Relaxed structures from a DFT study of the gas-phase oxidative addition MoBr4 + SiH4 → MoH(SiH3)Br4

They can include metastable forms and fragments. Learned potentials proposed many of the starting structures.

A free molecule (4 Br, 4 H, 1 Mo and 1 Si atoms, singlet), relaxed in ωB97X-D3(BJ):
10
pbc="F F F"
Mo -0.66 -0.703 -0.763
Br 0.34 -2.482 0.554
Br -2.298 -0.088 -2.443
Br -2.169 -0.062 1.004
Br 1.218 -0.421 -2.184
H -0.517 0.911 -0.764
Si 0.798 0.521 0.91
H 0.511 1.977 0.858
H 2.215 0.306 0.542
H 0.562 0.041 2.286
